Relaxed structures: I41/amd Sn(100) on R-3m Y2C(0001)

6 cells of Sn(100) on 10 of Y2C(0001), with [001] along [10-10]; the film is strained by +3.1% and −1.8% in the plane and −0.6% along its normal. The learned potential PET-MAD placed the film on the substrate, for up to three pairs of terminations. DFT then relaxed up to 6 Å on each side of the interface, with the rest of the substrate held and the rest of the film rigid, and the same atoms of each slab alone.

The interface (C20Sn48Y40), relaxed in r2SCAN+rVV10:
108
Lattice="0 6.253 0 -18.0509 0 0 0 0 33.6" pbc="T T F"
Y -18.034 2.097 6.756
Y -14.424 2.097 6.756
Y -10.813 2.097 6.756
Y -7.203 2.097 6.756
Y -3.593 2.097 6.756
Y -16.229 5.223 6.756
Y -12.618 5.223 6.756
Y -9.008 5.223 6.756
Y -5.398 5.223 6.756
Y -1.788 5.223 6.756
C -16.231 1.056 8.05
C -12.621 1.056 8.05
C -9.011 1.056 8.05
C -5.401 1.056 8.05
C -1.791 1.056 8.05
C -18.037 4.183 8.05
C -14.426 4.183 8.05
C -10.816 4.183 8.05
C -7.206 4.183 8.05
C -3.596 4.183 8.05
Y -18.031 0.013 9.435
Y -14.421 0.013 9.435
Y -10.811 0.013 9.435
Y -7.201 0.013 9.435
Y -3.59 0.013 9.435
Y -16.226 3.139 9.435
Y -12.616 3.139 9.435
Y -9.006 3.139 9.435
Y -5.396 3.139 9.435
Y -1.785 3.139 9.435
Y -16.256 1.04 12.838
Y -12.656 1.042 12.837
Y -9.046 1.037 12.83
Y -5.429 1.036 12.826
Y -1.809 1.041 12.832
Y -14.452 4.163 12.825
Y -10.836 4.165 12.831
Y -7.229 4.169 12.839
Y -3.63 4.166 12.837
Y -0.024 4.166 12.83
C -16.251 3.117 14.138
C -12.664 3.121 14.147
C -10.823 6.242 14.147
C -7.226 6.247 14.147
C -3.639 6.244 14.14
C -9.062 3.114 14.15
C -5.425 3.109 14.157
C -1.799 3.118 14.153
C -14.454 6.236 14.157
C -0.035 6.243 14.155
Y -18.009 2.097 15.53
Y -10.907 2.083 15.515
Y -7.265 2.095 15.455
Y -3.583 2.08 15.463
Y -16.29 5.207 15.453
Y -12.609 5.222 15.464
Y -8.986 5.211 15.528
Y -1.883 5.223 15.517
Y -14.466 2.095 15.556
Y -5.437 5.22 15.556
Sn -9.983 0.527 18.144
Sn -16.029 0.576 18.107
Sn -1.014 0.633 18.138
Sn -12.994 0.664 18.102
Sn -10.029 3.664 18.137
Sn -3.98 3.696 18.111
Sn -7.012 3.794 18.098
Sn -0.948 3.751 18.148
Sn -4.003 0.498 18.159
Sn -6.981 0.594 18.174
Sn -16.015 3.622 18.16
Sn -13.04 3.726 18.171
Sn -16.031 0.521 21.037
Sn -13.015 0.64 21.035
Sn -3.991 3.645 21.042
Sn -7.007 3.764 21.031
Sn -10.004 0.516 21.076
Sn -3.998 0.522 21.1
Sn -7 0.647 21.109
Sn -0.992 0.644 21.069
Sn -10.02 3.643 21.069
Sn -16.027 3.651 21.102
Sn -13.024 3.775 21.106
Sn -0.98 3.771 21.079
Sn -13.014 1.998 24.006
Sn -6.997 1.998 24.006
Sn -0.98 1.998 24.006
Sn -16.018 2.266 24.004
Sn -10.001 2.266 24.004
Sn -3.984 2.266 24.004
Sn -13.014 5.124 24.006
Sn -6.997 5.124 24.006
Sn -0.98 5.124 24.006
Sn -16.018 5.392 24.004
Sn -10.001 5.392 24.004
Sn -3.984 5.392 24.004
Sn -16.031 0.541 26.745
Sn -10.014 0.541 26.745
Sn -3.997 0.541 26.745
Sn -13.021 0.588 26.744
Sn -7.004 0.588 26.744
Sn -0.987 0.588 26.744
Sn -16.031 3.667 26.745
Sn -13.021 3.715 26.744
Sn -10.014 3.667 26.745
Sn -7.004 3.715 26.744
Sn -3.997 3.667 26.745
Sn -0.987 3.715 26.744

The strained slab of I41/amd Sn(100) alone (Sn48), relaxed in r2SCAN+rVV10:
48
Lattice="0 6.253 0 -18.0509 0 0 0 0 21.6" pbc="T T F"
Sn -16.033 2.175 6.602
Sn -13.024 2.164 6.601
Sn -10.016 2.174 6.602
Sn -7.007 2.164 6.601
Sn -3.999 2.175 6.602
Sn -0.99 2.164 6.601
Sn -16.033 5.302 6.602
Sn -13.024 5.291 6.601
Sn -10.016 5.3 6.602
Sn -7.007 5.29 6.601
Sn -3.999 5.302 6.602
Sn -0.99 5.291 6.601
Sn -16.03 0.534 9.36
Sn -10.013 0.534 9.36
Sn -3.996 0.533 9.36
Sn -13.021 0.678 9.358
Sn -7.004 0.678 9.358
Sn -0.987 0.677 9.358
Sn -16.03 3.661 9.36
Sn -10.013 3.66 9.36
Sn -3.996 3.66 9.36
Sn -13.021 3.804 9.358
Sn -7.004 3.805 9.358
Sn -0.987 3.804 9.358
Sn -13.023 2.028 12.278
Sn -7.006 2.028 12.278
Sn -0.989 2.028 12.278
Sn -16.027 2.296 12.277
Sn -10.01 2.296 12.277
Sn -3.993 2.296 12.277
Sn -13.023 5.155 12.278
Sn -7.006 5.155 12.278
Sn -0.989 5.155 12.278
Sn -16.027 5.423 12.277
Sn -10.01 5.423 12.277
Sn -3.993 5.423 12.277
Sn -16.04 0.572 15.018
Sn -13.03 0.619 15.017
Sn -10.023 0.572 15.018
Sn -7.013 0.619 15.017
Sn -4.006 0.572 15.018
Sn -0.996 0.619 15.017
Sn -16.04 3.698 15.018
Sn -13.03 3.745 15.017
Sn -10.023 3.698 15.018
Sn -7.013 3.745 15.017
Sn -4.006 3.698 15.018
Sn -0.996 3.745 15.017
